Relaxed surfaces of Y11Ag4In9 (Cmmm)

Miller indices refer to the conventional cell with roughly a = 14.8 Å, b = 22.2 Å, c = 3.7 Å. A slab's termination, or an adsorbate's site, needn't be the most stable one. Unless it was free, the lattice is the bulk crystal's, which may come from another functional.

A (110) slab (8 Ag, 18 In and 22 Y atoms), relaxed in r2SCAN:
48
Lattice="3.7411 0 0 0 26.5402 0 0 0 27.5302" pbc="T T F"
Y 0 26.244 7.798
Y 0 8.115 8.47
In 1.871 10.713 8.531
Y 0 21.302 8.479
In 1.871 23.9 8.482
In 1.871 5.71 9.549
In 1.871 18.919 9.546
Y 0 3.129 9.609
Y 0 16.318 9.67
In 1.871 13.476 10.063
In 1.871 0.311 10.237
Ag 1.871 8.578 10.732
Ag 1.871 21.845 10.689
Y 0 10.903 11.252
Y 0 24.138 11.29
In 1.871 3.976 12.171
Y 0 6.775 12.191
In 1.871 17.255 12.168
Y 0 20.046 12.179
Y 0 14.518 12.633
Y 0 1.274 12.684
Ag 1.871 12.29 13.104
Ag 1.871 25.564 13.118
In 1.871 9.21 13.765
In 1.871 22.48 13.765
Ag 1.871 6.13 14.427
Ag 1.871 19.396 14.412
Y 0 17.146 14.847
Y 0 3.902 14.897
Y 0 11.645 15.339
In 1.871 1.165 15.362
In 1.871 14.444 15.359
Y 0 24.914 15.352
Y 0 20.821 16.24
Y 0 7.517 16.279
Ag 1.871 9.841 16.798
Ag 1.871 23.115 16.841
In 1.871 18.108 17.293
In 1.871 4.944 17.468
Y 0 2.102 17.86
Y 0 15.291 17.921
In 1.871 12.709 17.981
In 1.871 26.041 17.984
In 1.871 7.707 18.999
In 1.871 21.06 19.048
Y 0 10.304 19.06
Y 0 23.658 19.052
Y 0 18.716 19.733

A (110) slab (4 Ag, 9 In and 11 Y atoms), relaxed in r2SCAN with the first 10 atoms held:
24
Lattice="3.7411 0 0 0 13.2701 0 0 0 26.7353" pbc="T T F"
Y 0 10.833 11.32
Y 0 6.766 12.142
In 1.871 3.972 12.158
Y 0 1.258 12.687
Ag 1.871 12.278 13.14
In 1.871 9.21 13.765
Ag 1.871 6.141 14.39
Y 0 3.891 14.843
In 1.871 1.177 15.373
Y 0 11.654 15.388
Y 0 12.982 7.796
Y 0 8.041 8.444
In 1.871 10.644 8.489
In 1.871 5.676 9.517
Y 0 3.099 9.613
In 1.871 0.273 10.253
Ag 1.871 8.565 10.673
Y 0 7.509 16.264
Ag 1.871 9.828 16.818
In 1.871 4.938 17.437
Y 0 2.101 17.86
In 1.871 12.76 18.022
In 1.871 7.689 19.003
Y 0 10.298 19.058

A (230) slab (16 Ag, 36 In and 44 Y atoms), relaxed in r2SCAN:
96
Lattice="3.7411 0 0 0 62.411 0 0 0 24.1636" pbc="T T F"
Ag 1.871 54.603 7.252
Y 0 5.017 7.815
In 1.871 12.799 7.84
In 1.871 18.187 7.845
Y 0 26.219 7.912
Ag 1.871 38.802 7.888
Ag 1.871 44.642 7.908
Y 0 10.177 7.957
Y 0 30.983 7.973
In 1.871 23.617 8.055
In 1.871 33.568 8.139
In 1.871 59.356 8.148
Y 0 62.213 8.121
Y 0 15.439 8.21
Y 0 36.278 8.161
Y 0 47.155 8.204
In 1.871 7.602 8.344
Y 0 20.83 8.283
In 1.871 49.926 8.295
In 1.871 2.428 8.392
In 1.871 41.721 8.41
Ag 1.871 28.593 8.499
Y 0 52.72 8.823
Y 0 56.535 8.753
Ag 1.871 5.081 10.098
Y 0 39.539 10.144
Y 0 43.881 10.169
In 1.871 25.919 10.515
In 1.871 9.938 10.595
Y 0 18.065 10.6
In 1.871 31.267 10.596
In 1.871 0.31 10.738
Y 0 12.806 10.68
Y 0 23.262 10.813
In 1.871 36.806 10.75
Ag 1.871 57.656 10.796
Y 0 59.957 10.819
Y 0 28.576 10.854
Y 0 33.962 10.892
In 1.871 46.56 10.856
Ag 1.871 51.616 10.891
Y 0 49.309 10.976
In 1.871 54.638 10.96
Y 0 7.189 11.133
In 1.871 15.468 11.12
Y 0 3.025 11.204
In 1.871 20.643 11.171
Ag 1.871 41.704 11.319
Ag 1.871 18.054 12.845
In 1.871 39.115 12.992
In 1.871 44.29 13.043
Y 0 52.569 13.031
Y 0 56.733 12.959
In 1.871 5.12 13.203
Y 0 10.449 13.188
Ag 1.871 8.141 13.273
In 1.871 13.198 13.307
Y 0 25.795 13.271
Y 0 31.182 13.31
Y 0 62.212 13.344
Ag 1.871 2.102 13.368
In 1.871 22.952 13.413
Y 0 36.496 13.35
In 1.871 59.448 13.426
Y 0 46.952 13.484
In 1.871 28.491 13.567
In 1.871 33.839 13.649
Y 0 41.693 13.563
In 1.871 49.82 13.568
Y 0 15.877 13.995
Y 0 20.219 14.019
Ag 1.871 54.677 14.065
Y 0 7.038 15.341
Y 0 3.223 15.41
Ag 1.871 31.165 15.664
In 1.871 18.037 15.754
In 1.871 52.155 15.819
In 1.871 57.33 15.772
In 1.871 9.832 15.868
Y 0 38.928 15.881
In 1.871 0.402 16.016
Y 0 12.603 15.96
Y 0 23.48 16.002
In 1.871 26.19 16.024
Y 0 44.318 15.954
Y 0 59.956 16.042
In 1.871 36.141 16.109
Y 0 28.775 16.191
Y 0 49.58 16.206
Ag 1.871 15.116 16.256
Ag 1.871 20.955 16.276
Y 0 33.539 16.251
In 1.871 41.571 16.319
In 1.871 46.958 16.324
Y 0 54.741 16.348
Ag 1.871 5.155 16.911

A (120) slab (12 Ag, 27 In and 33 Y atoms), relaxed in r2SCAN with the first 33 atoms held:
72
Lattice="3.7411 0 0 0 36.7552 0 0 0 29.9905" pbc="T T F"
In 1.871 10.242 12.066
Y 0 7.421 12.176
Y 0 13.09 12.379
Ag 1.871 28.876 12.625
In 1.871 33.722 12.784
Y 0 18.352 12.983
In 1.871 15.676 13.223
Y 0 36.458 13.188
Ag 1.871 1.975 13.509
In 1.871 5.077 13.941
In 1.871 20.82 13.911
Y 0 23.455 13.941
In 1.871 26.089 13.971
Ag 1.871 8.179 14.372
Y 0 10.451 14.694
In 1.871 31.234 14.658
Y 0 28.557 14.898
In 1.871 13.187 15.098
Ag 1.871 18.033 15.256
Y 0 33.82 15.503
Y 0 2.733 15.706
In 1.871 36.668 15.816
Y 0 15.826 16.013
Y 0 6.842 16.284
In 1.871 22.756 16.481
Y 0 19.935 16.591
Y 0 25.603 16.794
Ag 1.871 4.635 17.041
In 1.871 9.481 17.2
Y 0 30.866 17.399
Y 0 12.217 17.604
In 1.871 28.19 17.639
Ag 1.871 14.489 17.925
In 1.871 34.401 7.59
Y 0 31.645 7.941
Y 0 0.574 8.053
Y 0 5.79 8.555
In 1.871 3.13 8.714
In 1.871 8.276 9.48
Y 0 10.864 9.458
In 1.871 13.516 9.597
In 1.871 29.411 9.652
Ag 1.871 32.45 10.034
Y 0 16.059 10.332
In 1.871 18.877 10.296
Y 0 34.731 10.322
In 1.871 0.716 10.711
Ag 1.871 5.517 10.799
Y 0 21.426 11.103
Y 0 26.946 11.169
In 1.871 24.261 11.299
Y 0 3.336 11.613
Y 0 31.144 11.966
In 1.871 17.583 18.273
In 1.871 1.876 18.397
In 1.871 33.363 18.382
Y 0 36.037 18.412
Ag 1.871 20.605 18.822
Y 0 22.902 19.083
In 1.871 7.025 19.158
Y 0 4.368 19.297
In 1.871 25.65 19.453
Ag 1.871 30.668 19.746
Y 0 9.569 19.858
Y 0 15.317 20.115
In 1.871 12.438 20.317
Y 0 28.22 20.387
Y 0 19.194 20.684
In 1.871 21.922 21.625
Ag 1.871 17.04 21.853
Y 0 24.736 21.967
Ag 1.871 27.061 22.566

A (130) slab (8 Ag, 18 In and 22 Y atoms), relaxed in r2SCAN with the first 19 atoms held:
48
Lattice="3.7411 0 0 0 24.6401 0 0 0 28.8096" pbc="T T F"
Y 0 9.183 11.94
In 1.871 20.644 12.063
Ag 1.871 3.586 12.276
In 1.871 11.977 12.337
Y 0 14.723 13.155
In 1.871 6.56 13.256
Y 0 23.037 13.357
In 1.871 1.143 14.176
Ag 1.871 9.534 14.237
In 1.871 17.116 14.45
Y 0 3.937 14.573
Y 0 19.792 14.693
Y 0 11.712 14.96
In 1.871 14.331 15.848
Y 0 7.876 15.878
In 1.871 22.054 16.048
Ag 1.871 5.569 16.227
Y 0 0 16.55
Ag 1.871 19.071 16.872
Ag 1.871 22.495 7.357
In 1.871 5.681 7.883
Y 0 8.254 8.111
Y 0 0.042 8.383
In 1.871 2.782 9.111
Y 0 21.039 9.344
Ag 1.871 18.521 9.38
In 1.871 10.504 9.483
Y 0 13.043 9.88
Ag 1.871 7.531 10.311
In 1.871 15.638 10.374
Y 0 5.166 10.574
In 1.871 23.429 10.709
Y 0 1.43 11.503
Y 0 17.956 11.648
Y 0 16.731 17.119
In 1.871 2.64 17.188
In 1.871 10.299 17.225
Y 0 12.917 18.09
Y 0 5.002 18.488
Y 0 20.695 18.649
In 1.871 7.618 18.748
Ag 1.871 15.106 18.784
In 1.871 23.371 19.015
Y 0 1.328 19.578
In 1.871 18.019 19.702
Y 0 9.986 19.881
In 1.871 12.767 20.841
Y 0 15.532 20.99

A (010) slab (4 Ag, 9 In and 11 Y atoms), relaxed in r2SCAN with the first 9 atoms held:
24
Lattice="3.7411 0 0 0 14.6806 0 0 0 24.9369" pbc="T T F"
Y 0 7.34 10.519
Ag 1.871 5.122 11.242
Ag 1.871 9.558 11.242
In 1.871 2.087 11.844
In 1.871 12.594 11.844
Y 0 0 13.453
Y 0 4.406 13.453
In 1.871 7.34 13.453
Y 0 10.275 13.453
In 1.871 1.527 7.917
In 1.871 13.153 7.917
In 1.871 5.85 8.259
In 1.871 8.831 8.259
Y 0 3.576 9.469
Y 0 11.105 9.469
Y 0 0 9.97
In 1.871 2.071 15.113
In 1.871 12.61 15.113
Ag 1.871 5.098 15.756
Ag 1.871 9.583 15.756
Y 0 7.34 16.201
Y 0 0 16.909
Y 0 3.492 17.255
Y 0 11.188 17.255

A (100) slab (8 Ag, 18 In and 22 Y atoms), relaxed in r2SCAN with the first 20 atoms held:
48
Lattice="3.7411 0 0 0 22.1103 0 0 0 29.849" pbc="T T F"
In 1.871 0 12.772
Y 0 2.934 12.772
Y 0 7.483 12.772
Y 0 11.055 12.772
Y 0 14.627 12.772
Y 0 19.177 12.772
In 1.871 5.253 14.33
In 1.871 16.858 14.33
In 1.871 9.446 14.859
In 1.871 12.664 14.859
Ag 1.871 2.211 14.99
Ag 1.871 19.9 14.99
Y 0 0 15.707
Y 0 7.221 16.272
Y 0 14.889 16.272
Y 0 3.834 16.612
Y 0 18.276 16.612
Y 0 11.055 17.178
Ag 1.871 8.845 17.894
Ag 1.871 13.266 17.894
Ag 1.871 9.014 7.248
Ag 1.871 13.097 7.248
Y 0 11.055 8.572
Y 0 3.905 9
Y 0 18.206 9
Y 0 7.452 9.14
Y 0 14.658 9.14
Y 0 0 10.053
Ag 1.871 2.264 10.455
Ag 1.871 19.846 10.455
In 1.871 9.423 10.774
In 1.871 12.687 10.774
In 1.871 5.349 11.147
In 1.871 16.762 11.147
In 1.871 1.644 18.08
In 1.871 20.467 18.08
In 1.871 5.893 18.533
In 1.871 16.217 18.533
In 1.871 11.055 19.984
Y 0 3.736 20.148
Y 0 18.374 20.148
Y 0 0 20.153
Y 0 8.243 20.258
Y 0 13.868 20.258
In 1.871 5.963 21.597
In 1.871 16.147 21.597
In 1.871 1.801 21.905
In 1.871 20.31 21.905

A (310) slab (12 Ag, 27 In and 33 Y atoms), relaxed in r2SCAN with the first 24 atoms held:
72
Lattice="3.7411 0 0 0 33.968 0 0 0 28.716" pbc="T T F"
Y 0 18.1 12.428
Ag 1.871 8.156 12.499
Y 0 2.987 12.668
Y 0 33.016 12.724
In 1.871 27.59 12.933
Ag 1.871 30.703 12.945
Y 0 21.588 13.2
Ag 1.871 12.473 13.454
In 1.871 15.586 13.467
Y 0 6.22 13.732
Y 0 10.16 13.676
Ag 1.871 1.051 13.901
Y 0 25.076 13.972
In 1.871 19.566 14.889
Y 0 29.517 14.955
In 1.871 3.879 15.203
Y 0 13.708 15.389
In 1.871 8.088 15.593
In 1.871 22.708 15.585
In 1.871 32.382 15.589
Y 0 17.088 15.789
In 1.871 26.917 15.975
Y 0 1.278 16.223
In 1.871 11.229 16.288
Ag 1.871 20.753 7.336
Ag 1.871 8.834 7.843
Y 0 30.369 7.766
Y 0 15.361 7.968
In 1.871 5.982 8.174
Y 0 11.282 8.29
Ag 1.871 24.926 8.384
Y 0 33.89 8.485
In 1.871 27.958 8.576
Y 0 18.846 8.869
Ag 1.871 13.438 9.032
Y 0 22.501 9.043
Y 0 3.626 9.178
Y 0 8.044 10.088
In 1.871 31.889 10.081
In 1.871 16.386 10.346
Y 0 26.034 10.448
In 1.871 1.185 10.711
In 1.871 20.445 10.882
In 1.871 10.82 10.962
Y 0 29.447 11.066
In 1.871 5.392 11.214
Y 0 13.707 11.415
In 1.871 23.637 11.583
Y 0 5.68 17.154
Ag 1.871 29.582 17.301
Y 0 20.591 17.368
Y 0 24.553 17.411
In 1.871 15.256 17.706
Ag 1.871 18.239 17.798
Y 0 9.176 17.98
Ag 1.871 0.152 18.233
In 1.871 3.239 18.355
Y 0 31.728 18.359
Ag 1.871 22.552 18.584
Y 0 12.786 18.806
Y 0 27.671 18.853
In 1.871 7.222 19.729
Y 0 17.136 19.941
In 1.871 10.544 20.103
In 1.871 25.161 20.096
In 1.871 19.957 20.207
Y 0 1.279 20.271
In 1.871 29.826 20.304
Y 0 4.893 20.521
In 1.871 14.636 20.717
Y 0 22.571 20.868
In 1.871 32.757 20.936

A (111) slab (12 Ag, 27 In and 33 Y atoms), relaxed in r2SCAN with the first 30 atoms held:
72
Lattice="13.2701 0 0 5.1496 12.7896 0 0 0 26.4994" pbc="T T F"
In 7.644 11.431 11.227
Y 14.528 4.816 11.295
Y 6.766 4.296 11.454
In 12.724 10.414 11.539
Y 10.833 3.51 11.694
In 4.964 9.729 11.748
Ag 9.824 9.331 11.87
Y 2.976 1.889 12.19
In 14.447 7.932 12.298
Y 8.14 0.76 12.536
Ag 6.141 6.993 12.585
Y 0 0 12.768
In 9.21 6.395 12.768
Ag 12.278 5.797 12.951
Y 10.28 12.029 13.001
In 3.972 4.858 13.238
Y 15.444 10.9 13.346
Ag 8.595 3.458 13.666
In 13.456 3.06 13.788
Y 7.587 9.28 13.842
In 5.696 2.375 13.998
Y 11.654 8.494 14.082
Y 3.891 7.973 14.241
In 10.776 1.358 14.309
In 7.644 12.525 14.805
Y 14.528 5.911 14.872
Y 6.766 5.39 15.031
In 12.724 11.509 15.116
Y 10.833 4.604 15.272
In 4.964 10.823 15.326
In 7.599 10.488 7.963
Ag 9.84 8.356 8.193
In 12.743 9.438 8.323
In 5.06 8.808 8.44
Y 2.835 0.927 8.915
Ag 6.194 5.833 8.924
In 14.342 6.993 9.028
Y 13.354 12.479 9.09
Y 5.094 11.819 9.247
Ag 12.267 4.701 9.322
Y 10.261 10.992 9.443
In 9.202 5.333 9.484
In 3.986 3.81 9.841
Y 15.503 9.851 9.879
Ag 8.604 2.467 10.062
In 5.732 1.335 10.235
In 13.357 2.069 10.15
Y 7.637 8.095 10.228
Y 11.512 7.337 10.484
Y 3.949 6.862 10.57
In 10.776 0.36 10.677
Ag 9.846 10.436 15.497
Y 2.96 3.054 15.761
In 14.494 9.026 16.01
Y 8.117 1.845 16.078
Ag 6.155 8.093 16.138
Y 13.311 1.04 16.331
Ag 12.298 6.912 16.54
Y 5.073 0.334 16.557
In 9.233 7.57 16.574
Y 15.467 12.016 16.705
In 4.005 5.908 16.955
Y 7.578 10.355 17.34
In 5.702 3.395 17.417
In 13.418 3.992 17.409
Ag 8.56 4.425 17.374
Y 11.69 9.563 17.598
In 10.783 2.353 17.692
Y 3.94 9.015 17.727
Y 14.571 6.719 18.325
Y 6.808 6.511 18.443
Y 10.885 5.625 18.663

A (001) slab (12 Ag, 27 In and 33 Y atoms), relaxed in r2SCAN with the first 24 atoms held:
72
Lattice="13.2701 0 0 -5.1496 12.2302 0 0 0 24.6528" pbc="T T F"
In 2.494 0.848 11.391
In 7.574 1.912 11.391
In -0.186 2.628 11.391
Ag 4.675 3.044 11.391
In 9.298 4.508 11.391
Ag 0.992 5.49 11.391
In 4.06 6.115 11.391
Ag 7.129 6.74 11.391
In -1.177 7.723 11.391
Ag 3.446 9.186 11.391
In 8.307 9.602 11.391
In 0.546 10.318 11.391
In 5.626 11.382 11.391
Y 0 0 13.262
Y 5.13 0.795 13.262
Y 10.294 1.976 13.262
Y 2.437 3.67 13.262
Y 6.504 4.492 13.262
Y -1.258 5.037 13.262
Y 9.379 7.193 13.262
Y 1.616 7.738 13.262
Y 5.683 8.56 13.262
Y -2.174 10.254 13.262
Y 2.99 11.435 13.262
Ag 4.701 3.033 7.52
Ag 0.971 5.51 7.52
Ag 7.15 6.72 7.52
Ag 3.419 9.197 7.52
In 2.458 0.84 7.832
In -0.18 2.591 7.832
In 8.3 9.639 7.832
In 5.662 11.39 7.832
In 7.595 1.967 7.926
In 9.255 4.467 7.926
In 4.06 6.115 7.877
In -1.134 7.763 7.926
In 0.525 10.263 7.926
Y 2.467 3.716 9.402
Y 5.653 8.514 9.402
Y 5.117 0.821 9.463
Y 6.402 4.56 9.459
Y -1.229 5.035 9.463
Y 9.35 7.196 9.463
Y 1.718 7.67 9.459
Y 3.004 11.409 9.463
Y 0 0 9.572
Y 10.326 1.955 9.565
Y -2.205 10.275 9.565
In 2.483 0.86 15.223
In 7.56 1.882 15.223
In -0.171 2.623 15.223
Ag 4.677 3.072 15.161
In 9.32 4.532 15.223
Ag 1.016 5.502 15.161
Ag 7.104 6.728 15.161
In -1.199 7.698 15.223
Ag 3.444 9.158 15.161
In 8.291 9.608 15.223
In 0.561 10.348 15.223
In 5.637 11.37 15.223
In 4.06 6.115 15.45
Y 10.296 1.975 16.754
Y -2.176 10.256 16.754
Y 0 0 16.973
Y 5.103 0.869 16.961
Y 2.451 3.691 16.97
Y 6.496 4.498 16.985
Y -1.18 5.041 16.961
Y 9.3 7.19 16.961
Y 1.625 7.732 16.985
Y 5.67 8.539 16.97
Y 3.017 11.362 16.961

A (021) slab (12 Ag, 27 In and 33 Y atoms), relaxed in r2SCAN with the first 31 atoms held:
72
Lattice="13.7874 0 0 -5.9715 12.4271 0 0 0 25.8429" pbc="T T F"
In 6.783 2.565 11.106
In 8.441 5.203 11.106
Y 12.772 0.638 11.194
Y 1.33 4.368 11.194
Y 4.455 9.336 11.194
In -2.656 8.501 11.282
In -0.997 11.139 11.282
Y 5.245 5.373 12.134
Ag -0.568 6.408 12.257
Ag 1.794 10.164 12.257
Y -4.122 11.264 12.339
In 9.864 0.003 12.45
Y 3.923 1.668 12.423
In 12.086 3.535 12.45
Y 8.012 8.169 12.423
In 2.385 7.171 12.966
Y 6.819 0.248 13.508
In 0.878 1.913 13.481
Y 10.546 6.173 13.508
In 6.472 10.807 13.481
Y 8.893 3.078 13.592
Ag 2.977 4.179 13.674
Ag 5.339 7.934 13.674
Y -0.475 8.97 13.797
In 5.767 3.204 14.649
In 7.426 5.841 14.649
Y 11.757 1.277 14.737
Y 0.315 5.006 14.737
Y 3.44 9.975 14.737
In -3.671 9.14 14.826
In -2.012 11.777 14.826
Y 13.529 0.162 7.79
Y 2.332 3.729 7.816
Y 5.464 8.71 7.816
In -1.706 7.975 8.091
In -0.111 10.511 8.091
Y 6.194 4.775 8.639
Ag 0.351 5.806 8.61
Ag 2.735 9.596 8.61
In -0.693 3.006 8.847
In 4.806 11.749 8.847
Y 4.892 1.055 8.868
Y 8.984 7.561 8.868
Y -3.183 10.673 8.966
In 3.417 6.523 9.138
In 1.877 1.253 9.835
In 7.499 10.193 9.835
Y -2.22 5.549 10.005
Y 1.853 12.025 10.005
Y 9.961 2.407 10.101
Ag 4.013 3.541 10.125
Ag 6.362 7.276 10.125
Y 0.715 8.222 10.265
Y 4.089 6.099 15.688
Ag -1.507 7.007 15.842
Ag 0.848 10.75 15.842
Y -5.152 11.912 15.759
In 8.951 0.509 16.032
Y 2.948 2.316 15.958
In 11.234 4.138 16.032
Y 7.005 8.767 15.958
In 1.396 7.793 16.274
In -0.037 2.474 16.84
In 5.57 11.389 16.84
Y 8.143 3.55 16.906
Y 5.947 0.866 16.956
Y 9.611 6.692 16.956
Y -1.544 9.642 17.126
Ag 1.936 4.759 17.292
Ag 4.365 8.621 17.292
In 5.002 3.792 17.814
In 6.564 6.276 17.814

A (150) slab (12 Ag, 27 In and 33 Y atoms), relaxed in r2SCAN with the first 28 atoms held:
72
Lattice="3.7411 0 0 0 38.3303 0 0 0 27.6816" pbc="T T F"
In 1.871 14.239 11.563
In 1.871 25.808 11.884
In 1.871 31.302 11.909
In 1.871 36.796 11.934
In 1.871 10.035 12.255
Y 0 4.457 12.454
Y 0 28.492 12.756
In 1.871 21.812 13.088
Y 0 1.03 13.213
In 1.871 7.052 13.154
Y 0 16.399 13.334
Ag 1.871 18.732 13.387
Ag 1.871 34.063 13.386
Y 0 12.462 13.58
Y 0 24.274 14.026
Y 0 36.085 14.473
Ag 1.871 14.484 14.667
Ag 1.871 29.816 14.666
Y 0 32.148 14.718
Y 0 9.187 14.84
In 1.871 3.165 14.899
In 1.871 26.736 14.965
Y 0 20.055 15.297
Y 0 5.76 15.599
In 1.871 0.182 15.798
In 1.871 11.751 16.118
In 1.871 17.245 16.143
In 1.871 22.74 16.169
In 1.871 1.768 7.691
In 1.871 6.982 7.915
In 1.871 12.782 7.92
Y 0 18.75 8.215
In 1.871 24.225 8.297
Y 0 4.281 8.356
Ag 1.871 9.81 8.604
Ag 1.871 33.046 8.772
In 1.871 21.186 8.872
In 1.871 35.883 8.913
Y 0 15.139 9.043
Y 0 26.597 9.261
Y 0 30.65 9.313
Y 0 0.014 9.662
Y 0 11.684 10.191
Ag 1.871 28.604 10.343
Y 0 7.982 10.432
Ag 1.871 5.534 10.46
In 1.871 17.315 10.557
In 1.871 2.498 10.714
Y 0 23.217 10.692
Y 0 34.034 10.964
Y 0 19.829 11.413
In 1.871 34.402 16.533
Y 0 28.723 16.642
Y 0 14.523 17.08
In 1.871 7.892 17.311
Y 0 25.345 17.367
In 1.871 31.225 17.433
Y 0 2.211 17.589
Ag 1.871 4.579 17.656
Ag 1.871 19.962 17.71
Y 0 36.934 17.891
Y 0 10.295 18.373
Y 0 17.912 18.73
Y 0 21.975 18.792
Y 0 33.347 18.881
Y 0 6.186 19.19
In 1.871 12.67 19.154
In 1.871 27.399 19.202
Ag 1.871 15.512 19.261
Ag 1.871 0.504 19.39
In 1.871 24.345 19.767
Y 0 29.853 19.847

A (210) slab (12 Ag, 27 In and 33 Y atoms), relaxed in r2SCAN with the first 26 atoms held:
72
Lattice="3.7411 0 0 0 46.5937 0 0 0 25.5763" pbc="T T F"
In 1.871 45.221 10.96
In 1.871 22.446 11.133
Y 0 4.626 11.31
In 1.871 27.922 11.31
In 1.871 33.398 11.486
In 1.871 10.623 11.659
Ag 1.871 13.718 11.991
Y 0 16.042 12.008
Y 0 30.707 12.234
In 1.871 37.545 12.306
Y 0 8.016 12.435
Y 0 19.967 12.356
Ag 1.871 25.126 12.718
Y 0 43.156 12.679
In 1.871 2.441 12.783
In 1.871 40.599 13.319
Ag 1.871 17.914 13.384
Y 0 46.477 13.423
Y 0 23.073 13.746
Y 0 35.024 13.667
In 1.871 5.495 13.797
Y 0 12.333 13.869
Y 0 26.998 14.095
Ag 1.871 29.321 14.111
In 1.871 32.417 14.443
In 1.871 9.642 14.616
In 1.871 35.101 7.88
Y 0 17.246 8.007
In 1.871 46.122 8.037
Ag 1.871 26.192 8.114
In 1.871 40.812 8.1
In 1.871 23.334 8.166
Y 0 43.519 8.587
Y 0 28.594 8.727
Ag 1.871 37.971 8.741
Y 0 32.668 8.802
Y 0 20.894 8.929
In 1.871 3.529 9.035
Y 0 9.203 9.235
In 1.871 15.23 9.346
In 1.871 6.789 9.776
Ag 1.871 30.616 9.8
Y 0 12.712 9.884
Y 0 1.173 10.118
Y 0 35.988 10.243
In 1.871 18.347 10.297
Y 0 25.209 10.284
Y 0 39.711 10.616
Ag 1.871 42.166 10.655
In 1.871 15.123 14.642
Y 0 38.353 14.758
In 1.871 20.51 14.945
In 1.871 44.317 15.204
Ag 1.871 1.034 15.498
Y 0 3.393 15.463
Y 0 17.802 15.793
Y 0 7 15.903
In 1.871 24.789 15.862
Y 0 41.811 15.95
Y 0 30.266 16.242
Ag 1.871 12.376 16.288
In 1.871 36.268 16.408
In 1.871 27.726 16.765
Y 0 33.831 16.848
In 1.871 39.487 17.031
Y 0 46.037 17.031
Y 0 10.351 17.134
Y 0 22.127 17.072
Ag 1.871 5.041 17.334
Y 0 14.434 17.263
In 1.871 19.721 17.921
Ag 1.871 16.839 17.969
